Relaxed structures from a DFT study of H2O adsorbed on Ru(0001), with a quarter layer of O in hcp hollows (2×2)

They can include metastable forms and reference structures, such as a clean host or a free molecule. Learned potentials proposed many of the starting structures, and made any amorphous part.

A slab (H2O5Ru64), relaxed in r2SCAN+rVV10 with the first 32 atoms held:
71
Lattice="10.788 0 0 -5.394 9.3427 0 0 0 24" pbc="T T F"
Ru 0 1.557 5
Ru 2.697 1.557 5
Ru 5.394 1.557 5
Ru 8.091 1.557 5
Ru -1.349 3.893 5
Ru 1.349 3.893 5
Ru 4.045 3.893 5
Ru 6.743 3.893 5
Ru -2.697 6.229 5
Ru 0 6.229 5
Ru 2.697 6.229 5
Ru 5.394 6.229 5
Ru -4.045 8.564 5
Ru -1.349 8.564 5
Ru 1.349 8.564 5
Ru 4.045 8.564 5
Ru 1.349 0.779 7.126
Ru 4.045 0.779 7.126
Ru 6.743 0.779 7.126
Ru 9.44 0.779 7.126
Ru 0 3.114 7.126
Ru 2.697 3.114 7.126
Ru 5.394 3.114 7.126
Ru 8.091 3.114 7.126
Ru -1.349 5.45 7.126
Ru 1.349 5.45 7.126
Ru 4.045 5.45 7.126
Ru 6.743 5.45 7.126
Ru -2.697 7.786 7.126
Ru 0 7.786 7.126
Ru 2.697 7.786 7.126
Ru 5.394 7.786 7.126
Ru 0.006 1.552 9.216
Ru 5.403 1.551 9.213
Ru -2.689 6.225 9.213
Ru 2.704 6.227 9.214
Ru 2.7 1.53 9.272
Ru 8.095 1.526 9.275
Ru -1.32 3.903 9.274
Ru 1.325 3.905 9.269
Ru 4.072 3.902 9.268
Ru 6.72 3.909 9.266
Ru 0.004 6.2 9.271
Ru 5.402 6.201 9.27
Ru -4.018 8.576 9.274
Ru -1.373 8.578 9.268
Ru 1.378 8.575 9.275
Ru 4.018 8.579 9.272
Ru 2.704 3.119 11.296
Ru 8.09 3.113 11.267
Ru 5.409 3.203 11.345
Ru 4.139 5.413 11.348
Ru 0.002 7.787 11.267
Ru 5.392 7.787 11.267
Ru 1.429 0.721 11.359
Ru 3.975 0.726 11.351
Ru 6.82 0.732 11.374
Ru 9.358 0.732 11.367
Ru -0.01 3.202 11.357
Ru -1.263 5.402 11.363
Ru 1.269 5.415 11.35
Ru 6.668 5.407 11.361
Ru -2.696 7.873 11.362
Ru 2.695 7.865 11.373
O 0.009 1.555 12.485
O 5.375 1.573 12.515
O -2.691 6.224 12.493
O 2.707 6.192 12.517
O 2.77 3.167 13.534
H 3.611 2.762 13.799
H 2.826 4.1 13.79

A slab (H2O5Ru64), relaxed in rev-vdW-DF2 with the first 32 atoms held:
71
Lattice="10.8452 0 0 -5.4226 9.3922 0 0 0 24.1272" pbc="T T F"
Ru 0 1.565 5.027
Ru 2.711 1.565 5.027
Ru 5.423 1.565 5.027
Ru 8.134 1.565 5.027
Ru -1.356 3.914 5.027
Ru 1.356 3.914 5.027
Ru 4.066 3.914 5.027
Ru 6.779 3.914 5.027
Ru -2.711 6.262 5.027
Ru 0 6.262 5.027
Ru 2.711 6.262 5.027
Ru 5.423 6.262 5.027
Ru -4.066 8.609 5.027
Ru -1.356 8.609 5.027
Ru 1.356 8.609 5.027
Ru 4.066 8.609 5.027
Ru 1.356 0.783 7.164
Ru 4.066 0.783 7.164
Ru 6.779 0.783 7.164
Ru 9.49 0.783 7.164
Ru 0 3.131 7.164
Ru 2.711 3.131 7.164
Ru 5.423 3.131 7.164
Ru 8.134 3.131 7.164
Ru -1.356 5.479 7.164
Ru 1.356 5.479 7.164
Ru 4.066 5.479 7.164
Ru 6.779 5.479 7.164
Ru -2.711 7.827 7.164
Ru 0 7.827 7.164
Ru 2.711 7.827 7.164
Ru 5.423 7.827 7.164
Ru 2.717 1.54 9.32
Ru 8.14 1.536 9.321
Ru 0.005 1.56 9.265
Ru 5.431 1.561 9.266
Ru -1.332 3.925 9.316
Ru 1.334 3.926 9.314
Ru 4.092 3.921 9.319
Ru 6.753 3.926 9.317
Ru 0.001 6.236 9.316
Ru 5.427 6.235 9.318
Ru -2.706 6.259 9.264
Ru 2.718 6.26 9.265
Ru -4.042 8.62 9.318
Ru -1.379 8.625 9.317
Ru 1.384 8.619 9.321
Ru 4.043 8.623 9.318
Ru 8.133 3.129 11.329
Ru 0.002 7.828 11.329
Ru 5.421 7.828 11.329
Ru 1.434 0.726 11.412
Ru 3.998 0.73 11.416
Ru 6.868 0.731 11.427
Ru 9.423 0.744 11.432
Ru 2.703 3.136 11.36
Ru -0.016 3.216 11.405
Ru 5.434 3.217 11.415
Ru -1.274 5.432 11.421
Ru 1.274 5.45 11.405
Ru 4.155 5.44 11.412
Ru 6.704 5.438 11.42
Ru -2.713 7.912 11.421
Ru 2.712 7.904 11.432
O 5.427 1.563 12.55
O 0.033 1.581 12.584
O 2.715 6.225 12.584
O -2.704 6.258 12.56
O 2.627 3.182 13.612
H 1.779 2.766 13.871
H 2.56 4.125 13.87

A slab (H2O5Ru64), relaxed in vdW-DF2 with the first 32 atoms held:
71
Lattice="11.1785 0 0 -5.5893 9.6809 0 0 0 24.8688" pbc="T T F"
Ru 0 1.613 5.181
Ru 2.795 1.613 5.181
Ru 5.589 1.613 5.181
Ru 8.384 1.613 5.181
Ru -1.398 4.034 5.181
Ru 1.398 4.034 5.181
Ru 4.191 4.034 5.181
Ru 6.987 4.034 5.181
Ru -2.795 6.455 5.181
Ru 0 6.455 5.181
Ru 2.795 6.455 5.181
Ru 5.589 6.455 5.181
Ru -4.191 8.874 5.181
Ru -1.398 8.874 5.181
Ru 1.398 8.874 5.181
Ru 4.191 8.874 5.181
Ru 1.398 0.807 7.384
Ru 4.191 0.807 7.384
Ru 6.987 0.807 7.384
Ru 9.782 0.807 7.384
Ru 0 3.227 7.384
Ru 2.795 3.227 7.384
Ru 5.589 3.227 7.384
Ru 8.384 3.227 7.384
Ru -1.398 5.647 7.384
Ru 1.398 5.647 7.384
Ru 4.191 5.647 7.384
Ru 6.987 5.647 7.384
Ru -2.795 8.068 7.384
Ru 0 8.068 7.384
Ru 2.795 8.068 7.384
Ru 5.589 8.068 7.384
Ru 0.005 1.609 9.542
Ru 5.596 1.609 9.543
Ru -2.79 6.452 9.54
Ru 2.801 6.452 9.542
Ru 2.8 1.585 9.612
Ru 8.391 1.578 9.611
Ru -1.369 4.048 9.605
Ru 1.372 4.049 9.604
Ru 4.22 4.044 9.612
Ru 6.956 4.049 9.605
Ru 0.002 6.423 9.605
Ru 5.593 6.421 9.608
Ru -4.162 8.888 9.608
Ru -1.426 8.893 9.605
Ru 1.432 8.887 9.611
Ru 4.163 8.891 9.607
Ru 2.785 3.233 11.703
Ru 8.383 3.225 11.668
Ru 0.001 8.069 11.668
Ru 5.587 8.069 11.668
Ru 1.49 0.741 11.768
Ru 4.109 0.745 11.771
Ru 7.091 0.746 11.783
Ru 9.7 0.758 11.788
Ru -0.017 3.33 11.76
Ru 5.602 3.33 11.771
Ru -1.303 5.593 11.776
Ru 1.3 5.611 11.76
Ru 4.296 5.6 11.768
Ru 6.899 5.6 11.776
Ru -2.797 8.167 11.776
Ru 2.796 8.162 11.788
O 0.033 1.629 12.924
O 5.596 1.61 12.891
O -2.787 6.45 12.905
O 2.798 6.418 12.923
O 2.706 3.272 14.068
H 1.878 2.848 14.362
H 2.657 4.199 14.369

A slab (H2O5Ru64), relaxed in RPBE with the first 32 atoms held:
71
Lattice="10.939 0 0 -5.4695 9.4735 0 0 0 24.336" pbc="T T F"
Ru 0 1.579 5.07
Ru 2.735 1.579 5.07
Ru 5.47 1.579 5.07
Ru 8.204 1.579 5.07
Ru -1.368 3.947 5.07
Ru 1.368 3.947 5.07
Ru 4.102 3.947 5.07
Ru 6.837 3.947 5.07
Ru -2.735 6.316 5.07
Ru 0 6.316 5.07
Ru 2.735 6.316 5.07
Ru 5.469 6.316 5.07
Ru -4.102 8.684 5.07
Ru -1.368 8.684 5.07
Ru 1.368 8.684 5.07
Ru 4.102 8.684 5.07
Ru 1.368 0.79 7.226
Ru 4.102 0.79 7.226
Ru 6.837 0.79 7.226
Ru 9.572 0.79 7.226
Ru 0 3.158 7.226
Ru 2.735 3.158 7.226
Ru 5.469 3.158 7.226
Ru 8.204 3.158 7.226
Ru -1.368 5.526 7.226
Ru 1.368 5.526 7.226
Ru 4.102 5.526 7.226
Ru 6.837 5.526 7.226
Ru -2.735 7.895 7.226
Ru 0 7.895 7.226
Ru 2.735 7.895 7.226
Ru 5.47 7.895 7.226
Ru 0.006 1.574 9.34
Ru 5.477 1.575 9.341
Ru -2.729 6.313 9.339
Ru 2.742 6.314 9.34
Ru 8.21 1.547 9.403
Ru 2.74 1.553 9.407
Ru -1.341 3.96 9.399
Ru 1.345 3.96 9.401
Ru 4.127 3.956 9.406
Ru 6.81 3.962 9.399
Ru 0.002 6.286 9.399
Ru 5.474 6.286 9.401
Ru -4.074 8.695 9.401
Ru -1.393 8.701 9.4
Ru 1.398 8.695 9.403
Ru 4.076 8.699 9.399
Ru 8.204 3.157 11.42
Ru 0.001 7.896 11.42
Ru 5.467 7.896 11.419
Ru 1.446 0.732 11.511
Ru 4.031 0.736 11.514
Ru 6.927 0.738 11.522
Ru 9.501 0.748 11.526
Ru -0.015 3.245 11.505
Ru 2.728 3.162 11.462
Ru 5.481 3.247 11.514
Ru -1.285 5.479 11.519
Ru 1.285 5.496 11.505
Ru 4.191 5.487 11.511
Ru 6.761 5.485 11.518
Ru -2.737 7.981 11.518
Ru 2.735 7.977 11.526
O 0.024 1.589 12.688
O 5.477 1.575 12.657
O -2.728 6.312 12.669
O 2.738 6.29 12.688
O 2.668 3.193 13.819
H 1.813 2.79 14.061
H 2.588 4.133 14.064
